Relaxed structures: Ia-3 Y2O3(110) on P21/m HfSe3(001)

1 cell of Y2O3(110) on 4 of HfSe3(001), with [1-1-1] along [1-20]; the film is strained by +1.6% and −0.5% in the plane and −0.4% along its normal. The learned potential PET-MAD placed the film on the substrate, for up to three pairs of terminations. DFT then relaxed up to 6 Å on each side of the interface, with the rest of the substrate held and the rest of the film rigid, and the same atoms of each slab alone.

The interface (24 Hf, 60 O, 72 Se and 40 Y atoms), relaxed in r2SCAN+rVV10:
196
Lattice="7.4461 5.3766 0 -7.4461 5.3766 0 0 0 60.48" pbc="T T F"
Se -2.799 2.143 7.849
Se 0.925 2.143 7.849
Se -6.514 5.163 7.827
Se -2.791 5.163 7.827
Se 0.932 5.163 7.827
Se 4.656 5.163 7.827
Se -2.799 7.519 7.849
Se 0.925 7.519 7.849
Hf -0.933 0.96 9.449
Hf -4.657 6.336 9.449
Hf -0.933 6.336 9.449
Hf 2.79 6.336 9.449
Se -4.654 3.65 10.439
Se -0.931 3.65 10.439
Se 2.793 3.65 10.439
Se -0.93 9.026 10.439
Se 0.93 0.956 11.419
Se -2.793 6.333 11.419
Se 0.93 6.333 11.419
Se 4.653 6.333 11.419
Hf -2.792 3.645 12.406
Hf 0.931 3.645 12.406
Hf 4.654 3.645 12.406
Hf 0.931 9.022 12.406
Se -0.931 2.452 14.004
Se 2.792 2.452 14.004
Se -4.654 4.816 14.036
Se -0.931 4.816 14.036
Se 2.792 4.816 14.036
Se 6.515 4.816 14.036
Se -0.931 7.828 14.004
Se 2.792 7.828 14.004
Se 0.931 1.014 17.246
Se -2.792 6.39 17.246
Se 0.931 6.39 17.246
Se 4.654 6.39 17.246
Se -2.792 3.378 17.278
Se 0.931 3.378 17.278
Se 4.654 3.378 17.278
Se 0.931 8.754 17.278
Hf -0.931 2.184 18.876
Hf 2.792 2.184 18.876
Hf -0.931 7.561 18.876
Hf 2.792 7.561 18.876
Se -4.654 4.875 19.855
Se -0.931 4.875 19.855
Se 2.792 4.875 19.855
Se 6.515 4.875 19.855
Se -2.792 2.185 20.842
Se 0.931 2.185 20.842
Se -2.792 7.561 20.842
Se 0.931 7.561 20.842
Hf -6.515 4.876 21.821
Hf -2.792 4.876 21.821
Hf 0.931 4.876 21.821
Hf 4.654 4.876 21.821
Se -4.654 3.683 23.419
Se -0.931 3.683 23.419
Se 2.792 3.683 23.419
Se -0.931 9.059 23.419
Se -4.654 6.047 23.451
Se -0.931 6.047 23.451
Se 2.792 6.047 23.451
Se 6.515 6.047 23.451
Se -2.792 2.244 26.661
Se 0.931 2.244 26.661
Se -2.792 4.609 26.694
Se 0.931 4.609 26.694
Se 4.654 4.609 26.694
Se -2.792 7.621 26.661
Se 0.931 7.621 26.661
Se 0.931 9.985 26.694
Hf -4.654 3.415 28.291
Hf -0.931 3.415 28.291
Hf 2.792 3.415 28.291
Hf -0.931 8.792 28.291
Se -0.931 0.731 29.264
Se -4.649 6.095 29.264
Se -0.929 6.107 29.273
Se 2.786 6.102 29.274
Se -2.794 3.407 30.261
Se 0.931 3.409 30.26
Se 4.653 3.406 30.259
Se 0.932 8.784 30.263
Hf 0.938 0.711 31.231
Hf -2.796 6.098 31.241
Hf 0.925 6.108 31.245
Hf 4.656 6.086 31.228
Se -0.944 1.871 32.849
Se -4.65 4.913 32.84
Se -0.932 4.885 32.792
Se 2.784 4.902 32.813
Se 6.52 4.874 32.774
Se -4.653 7.278 32.815
Se -0.928 7.261 32.905
Se 2.805 7.273 32.887
Y -0.587 3.163 35.618
O 4.7 4.7 35.552
O 0.767 9.411 35.567
O 1.225 1.88 35.687
Y -4.625 3.435 35.798
Y 2.839 3.444 35.799
O -2.551 4.131 35.82
O 0.865 4.653 35.905
O -3.091 7.295 35.944
Y -1.21 8.524 35.978
O 2.894 7.162 37.15
Y -6.71 5.745 37.187
O -1.07 1.888 37.298
Y -2.718 5.763 37.43
O -0.728 6.845 37.445
Y 4.68 5.768 37.498
O -4.761 4.674 37.584
O 2.995 4.292 37.826
Y 1.189 5.774 37.774
O -1.015 9.737 37.832
O 1.047 1.41 39.2
O -2.998 7.234 39.213
Y 3.082 8.449 39.169
O -2.435 4.343 39.303
Y -0.893 2.707 39.402
Y -0.912 8.083 39.389
O 0.632 4.347 39.466
Y 2.582 3.036 39.625
O 4.585 6.83 39.551
O 1.211 7.262 39.561
O -0.819 9.72 40.919
O -4.794 4.239 40.998
Y -2.999 5.741 40.995
O 2.984 4.671 41.159
Y -6.482 5.741 41.24
Y 0.965 5.743 41.24
O -1.057 6.811 41.324
O -0.724 1.867 41.482
Y 4.928 5.741 41.485
O -4.701 7.139 41.561
O 0.726 4.243 42.933
O -2.671 4.673 42.942
Y -0.662 8.429 42.861
O 1.283 7.143 43.02
Y -4.622 3.401 43.103
Y 2.822 3.396 43.104
O 4.365 7.141 43.187
Y -1.135 3.053 43.346
O 4.921 4.237 43.274
O 0.874 10.047 43.266
O -4.544 7.137 44.645
Y 0.727 5.746 44.721
O -1.068 7.243 44.727
O -0.739 1.433 44.882
Y -2.757 5.742 44.966
Y 4.687 5.739 44.967
O 2.665 4.671 45.053
O -4.446 4.24 45.207
Y -6.241 5.737 45.211
O -0.971 4.345 45.286
Y 3.064 3.05 46.588
O 5.009 4.34 46.748
O 1.055 6.814 46.667
O 4.452 7.243 46.659
Y -0.894 2.708 46.828
Y -0.896 8.082 46.831
O 0.647 9.719 46.914
O 1.203 1.864 47
O -2.846 6.808 46.992
Y 2.59 8.432 47.072
O 2.652 4.234 48.441
O -0.837 4.346 48.356
Y 4.44 5.733 48.448
O -4.455 4.666 48.624
Y -6.479 5.726 48.684
Y 0.968 5.745 48.669
O -1.06 1.418 48.757
Y -2.502 5.734 48.903
O -0.724 7.241 48.95
O 2.745 7.152 49.026
Y -0.665 2.995 50.326
O 1.275 1.754 50.427
O 4.78 4.61 50.369
O 0.722 9.607 50.419
Y 2.821 3.363 50.565
Y -4.63 3.405 50.662
O -2.514 4.247 50.743
O 0.879 4.66 50.665
O -3.048 7.108 50.681
Y -1.088 8.364 50.961
O 2.857 7.075 52.047
O -1.102 1.785 52.076
Y -6.803 5.692 52.111
Y -2.755 5.708 52.267
Y 4.712 5.667 52.281
O -0.734 6.607 52.402
O -4.758 4.983 52.452
Y 1.303 5.726 52.466
O 2.917 4.266 52.591
O -1.006 9.775 52.658

The strained slab of Ia-3 Y2O3(110) alone (60 O and 40 Y atoms), relaxed in r2SCAN+rVV10:
100
Lattice="7.4461 5.3766 0 -7.4461 5.3766 0 0 0 30.24" pbc="T T F"
Y -0.582 3.134 6.635
O 4.67 4.69 6.573
O 0.762 9.369 6.575
O 1.202 1.862 6.666
Y -4.638 3.426 6.836
Y 2.837 3.413 6.837
O -2.562 4.099 6.779
O 0.849 4.627 6.929
O -3.091 7.285 6.978
Y -1.227 8.531 7.006
Y -6.712 5.739 8.182
O 2.885 7.15 8.172
O -1.072 1.885 8.315
Y -2.706 5.746 8.43
Y 4.67 5.755 8.512
O -0.728 6.835 8.467
O -4.76 4.658 8.592
O 2.989 4.273 8.85
Y 1.181 5.756 8.796
O -1.019 9.731 8.847
O 1.047 1.391 10.21
O -2.999 7.213 10.228
Y 3.082 8.432 10.193
O -2.437 4.324 10.318
Y -0.895 2.691 10.423
Y -0.915 8.067 10.408
O 0.629 4.33 10.488
Y 2.583 3.016 10.647
O 4.582 6.815 10.572
O 1.209 7.246 10.582
O -0.82 9.703 11.938
O -4.794 4.222 12.017
Y -2.999 5.724 12.014
O 2.983 4.654 12.178
Y -6.482 5.723 12.259
Y 0.965 5.726 12.259
O -1.057 6.794 12.343
O -0.725 1.85 12.501
Y 4.927 5.724 12.504
O -4.701 7.122 12.58
Y -0.663 8.412 13.88
O 0.726 4.225 13.951
O -2.672 4.656 13.961
O 1.282 7.126 14.039
Y -4.622 3.384 14.122
Y 2.822 3.379 14.123
O 4.365 7.124 14.206
O 4.921 4.22 14.293
O 0.873 10.03 14.285
Y -1.135 3.036 14.365
Y 0.726 5.729 15.74
O -4.545 7.12 15.665
O -1.069 7.226 15.746
O -0.739 1.415 15.901
Y -2.757 5.724 15.985
Y 4.686 5.721 15.986
O 2.664 4.654 16.072
O -4.447 4.223 16.226
Y -6.242 5.72 16.23
O -0.972 4.328 16.305
Y 3.064 3.033 17.607
O 1.055 6.796 17.687
O 4.452 7.226 17.678
Y -0.894 2.691 17.848
O 5.009 4.323 17.767
Y -0.896 8.064 17.85
O 0.647 9.701 17.933
O 1.203 1.847 18.019
O -2.846 6.791 18.011
Y 2.589 8.415 18.091
O -0.838 4.329 19.375
O 2.652 4.217 19.46
Y 4.44 5.716 19.467
O -4.456 4.649 19.643
Y -6.479 5.709 19.703
Y 0.968 5.728 19.688
O -1.061 1.401 19.776
Y -2.502 5.717 19.922
O 2.744 7.135 20.045
O -0.725 7.224 19.969
Y -0.665 2.978 21.345
O 1.274 1.737 21.446
O 4.779 4.593 21.388
O 0.722 9.59 21.438
Y 2.821 3.345 21.584
Y -4.63 3.388 21.681
O 0.879 4.643 21.684
O -3.048 7.09 21.7
O -2.515 4.23 21.762
Y -1.089 8.347 21.98
O -1.102 1.768 23.095
Y -6.803 5.675 23.13
O 2.857 7.057 23.066
Y 4.711 5.65 23.3
Y -2.755 5.691 23.286
O -0.735 6.59 23.421
O -4.758 4.966 23.471
Y 1.302 5.709 23.485
O 2.917 4.249 23.61
O -1.007 9.758 23.677

The interface (24 Hf, 60 O, 72 Se and 40 Y atoms), relaxed in r2SCAN+rVV10:
196
Lattice="7.4461 5.3766 0 -7.4461 5.3766 0 0 0 60.48" pbc="T T F"
Se -2.799 2.143 7.905
Se 0.925 2.143 7.905
Se -6.514 5.163 7.884
Se -2.791 5.163 7.884
Se 0.932 5.163 7.884
Se 4.656 5.163 7.884
Se -2.799 7.519 7.905
Se 0.925 7.519 7.905
Hf -0.933 0.96 9.506
Hf -4.657 6.336 9.506
Hf -0.933 6.336 9.506
Hf 2.79 6.336 9.506
Se -4.654 3.65 10.495
Se -0.931 3.65 10.495
Se 2.793 3.65 10.495
Se -0.93 9.026 10.495
Se 0.93 0.956 11.476
Se -2.793 6.333 11.476
Se 0.93 6.333 11.476
Se 4.653 6.333 11.476
Hf -2.792 3.645 12.463
Hf 0.931 3.645 12.463
Hf 4.654 3.645 12.463
Hf 0.931 9.022 12.463
Se -0.931 2.452 14.06
Se 2.792 2.452 14.06
Se -4.654 4.816 14.092
Se -0.931 4.816 14.092
Se 2.792 4.816 14.092
Se 6.515 4.816 14.092
Se -0.931 7.828 14.06
Se 2.792 7.828 14.06
Se 0.931 1.014 17.303
Se -2.792 3.378 17.335
Se 0.931 3.378 17.335
Se 4.654 3.378 17.335
Se -2.792 6.39 17.303
Se 0.931 6.39 17.303
Se 4.654 6.39 17.303
Se 0.931 8.754 17.335
Hf -0.931 2.184 18.933
Hf 2.792 2.184 18.933
Hf -0.931 7.561 18.933
Hf 2.792 7.561 18.933
Se -4.654 4.875 19.912
Se -0.931 4.875 19.912
Se 2.792 4.875 19.912
Se 6.515 4.875 19.912
Se -2.792 2.185 20.899
Se 0.931 2.185 20.899
Se -2.792 7.561 20.899
Se 0.931 7.561 20.899
Hf -6.515 4.876 21.878
Hf -2.792 4.876 21.878
Hf 0.931 4.876 21.878
Hf 4.654 4.876 21.878
Se -4.654 3.683 23.476
Se -0.931 3.683 23.476
Se 2.792 3.683 23.476
Se -4.654 6.047 23.508
Se -0.931 6.047 23.508
Se 2.792 6.047 23.508
Se 6.515 6.047 23.508
Se -0.931 9.059 23.476
Se -2.792 2.244 26.718
Se 0.931 2.244 26.718
Se -2.792 7.621 26.718
Se 0.931 7.621 26.718
Se -2.792 4.609 26.75
Se 0.931 4.609 26.75
Se 4.654 4.609 26.75
Se 0.931 9.985 26.75
Hf -4.654 3.415 28.348
Hf -0.931 3.415 28.348
Hf 2.792 3.415 28.348
Hf -0.931 8.792 28.348
Se -0.926 0.729 29.335
Se -4.656 6.102 29.331
Se -0.933 6.105 29.315
Se 2.799 6.111 29.319
Se -2.792 3.41 30.32
Se 0.931 3.413 30.314
Se 4.655 3.411 30.316
Se 0.933 8.792 30.317
Hf 0.937 0.738 31.299
Hf -2.784 6.086 31.291
Hf 0.931 6.101 31.281
Hf 4.651 6.106 31.296
Se 2.791 4.895 32.816
Se -4.666 4.905 32.906
Se -0.923 4.898 32.857
Se 6.537 4.907 32.878
Se 2.794 7.248 32.94
Se -4.639 7.271 32.915
Se -0.93 7.264 32.875
Se -0.94 1.901 32.953
O 1.014 4.684 35.467
O 4.499 4.821 35.574
O -2.688 4.102 35.725
Y -1.294 8.745 35.674
O 0.719 7.827 35.816
Y 2.747 3.389 35.875
Y 2.749 8.745 35.868
Y -0.65 3.372 36.036
O 1.105 1.923 36.084
O -2.849 7.389 36.111
Y 1.096 6.082 37.218
O -4.937 4.835 37.397
Y -2.818 5.667 37.49
O 3.048 7.347 37.47
O -0.888 9.813 37.484
Y 4.621 5.72 37.595
O -1.275 1.952 37.715
O -0.718 4.843 37.723
Y 0.658 0.7 37.831
O 2.662 4.466 37.784
O -2.746 7.308 39.118
O 0.722 7.215 39.197
Y 2.502 8.722 39.237
O 1.06 2.286 39.386
Y -0.966 3.357 39.462
O -2.991 4.417 39.514
Y -0.969 8.711 39.474
Y 3.007 3.347 39.702
O 4.791 4.844 39.705
O 0.836 10.112 39.784
O -1.205 1.84 41.142
Y -2.593 6.033 41.071
O -0.648 4.743 41.231
O 2.844 7.646 41.151
Y 0.895 0.999 41.312
Y 0.893 6.378 41.314
O 2.436 4.741 41.397
O -4.454 7.219 41.483
O -1.057 7.651 41.475
Y 4.379 6.028 41.555
Y -1.21 3.343 42.931
O -6.477 4.74 42.855
O -3.005 4.844 42.933
O 4.773 4.413 43.095
Y 2.754 3.341 43.176
Y 2.753 8.719 43.176
O 0.732 2.272 43.26
O 1.065 7.216 43.418
Y -0.729 8.719 43.421
O 4.534 7.321 43.497
Y -6.319 6.031 44.797
O -0.882 4.41 44.878
O 2.515 4.841 44.868
Y -2.833 5.682 45.038
Y 4.611 5.687 45.04
O -4.374 7.316 44.955
O -1.292 7.318 45.123
O -4.783 4.412 45.202
O 6.71 4.847 45.21
Y 0.654 6.03 45.282
O 4.691 7.323 46.581
O 0.721 1.84 46.663
Y 2.516 3.337 46.657
O 1.05 7.651 46.818
Y -0.968 3.342 46.902
Y -0.97 8.721 46.903
O 4.454 4.413 46.989
Y -4.452 3.346 47.147
O -2.657 4.843 47.143
O 0.818 4.738 47.222
Y 4.854 6.052 48.519
O 2.86 2.246 48.591
O -1.213 7.197 48.576
Y 0.89 0.998 48.742
O -0.636 10.115 48.672
O -5.014 4.74 48.845
Y 0.911 6.373 48.759
O 2.99 7.231 48.933
O -1.053 2.299 48.952
Y -3.083 6.01 48.97
O 1.007 4.713 50.32
O 4.453 4.798 50.317
Y -1.184 8.69 50.371
O -2.694 4.407 50.571
Y 2.768 3.314 50.659
O 0.721 7.606 50.701
Y 2.705 8.693 50.74
O 1.069 1.8 50.854
Y -0.747 3.326 50.99
O -2.889 7.296 50.989
Y 1.218 5.907 52.172
O 3.082 7.161 52.195
O -0.857 9.804 52.238
Y -2.816 5.646 52.334
Y 4.601 5.653 52.334
O -4.89 4.962 52.392
Y 0.572 0.549 52.541
O -1.205 1.828 52.507
O 2.769 4.373 52.594
O -0.774 5.07 52.599

The strained slab of Ia-3 Y2O3(110) alone (60 O and 40 Y atoms), relaxed in r2SCAN+rVV10:
100
Lattice="7.4461 5.3766 0 -7.4461 5.3766 0 0 0 30.24" pbc="T T F"
O 1.02 4.669 6.562
O 4.53 4.795 6.629
O -2.678 4.077 6.785
O 0.74 7.843 6.836
Y -1.293 8.719 6.765
Y 2.742 3.398 6.948
Y 2.766 8.73 6.964
Y -0.634 3.378 7.124
O 1.11 1.909 7.155
O -2.845 7.376 7.193
Y 1.098 6.077 8.268
O -4.929 4.816 8.478
O 3.052 7.333 8.546
Y -2.813 5.657 8.57
O -0.885 9.785 8.56
Y 4.632 5.702 8.661
O -1.268 1.936 8.799
O -0.715 4.839 8.805
Y 0.664 0.693 8.904
O 2.674 4.46 8.855
O -2.741 7.295 10.198
O 0.728 7.205 10.272
Y 2.506 8.708 10.322
O 1.068 2.275 10.462
Y -0.961 3.344 10.543
O -2.986 4.404 10.595
Y -0.963 8.699 10.557
Y 3.013 3.336 10.778
O 4.797 4.834 10.779
O 0.842 10.101 10.862
O -1.198 1.826 12.221
Y -2.585 6.019 12.15
O 2.852 7.633 12.23
O -0.64 4.729 12.31
Y 0.903 0.985 12.391
Y 0.901 6.364 12.393
O 2.444 4.727 12.477
Y 4.386 6.014 12.634
O -4.447 7.206 12.563
O -1.05 7.638 12.554
O -6.469 4.726 13.934
Y -1.202 3.329 14.01
O -2.998 4.831 14.013
O 4.78 4.399 14.174
O 0.74 2.258 14.339
Y 2.762 3.327 14.255
Y 2.761 8.705 14.255
O 1.072 7.203 14.497
Y -0.722 8.705 14.5
O 4.542 7.307 14.576
O 2.523 4.827 15.947
Y -6.312 6.017 15.876
O -0.875 4.396 15.957
O -4.367 7.303 16.035
Y -2.825 5.668 16.118
Y 4.619 5.673 16.119
O -1.284 7.305 16.202
O -4.776 4.399 16.281
O -0.728 10.209 16.289
Y 0.662 6.016 16.361
O 0.728 1.826 17.742
Y 2.523 3.323 17.736
O 4.698 7.309 17.66
O 1.058 7.637 17.897
Y -0.96 3.328 17.981
Y -0.963 8.707 17.982
O 4.461 4.399 18.068
Y -4.445 3.333 18.226
O -2.65 4.83 18.222
O 0.825 4.724 18.301
Y 4.861 6.039 19.598
O 2.868 2.232 19.67
O -1.206 7.183 19.656
Y 0.898 0.984 19.822
Y 0.919 6.359 19.838
O -0.628 10.101 19.751
O -5.007 4.727 19.925
O -1.046 2.285 20.031
Y -3.075 5.996 20.049
O 2.997 7.218 20.012
O 1.015 4.699 21.4
O 4.46 4.785 21.396
Y -1.176 8.676 21.45
Y 2.775 3.3 21.739
O -2.686 4.393 21.651
O 0.729 7.592 21.78
Y 2.712 8.679 21.819
O 1.077 1.787 21.933
Y -0.739 3.312 22.069
O -2.881 7.282 22.068
Y 1.225 5.893 23.251
O 3.089 7.147 23.275
O -0.849 9.791 23.318
Y -2.809 5.632 23.413
Y 4.608 5.639 23.413
O -4.883 4.948 23.471
Y 0.58 0.535 23.62
O -1.197 1.814 23.587
O 2.776 4.36 23.674
O -0.767 5.056 23.678
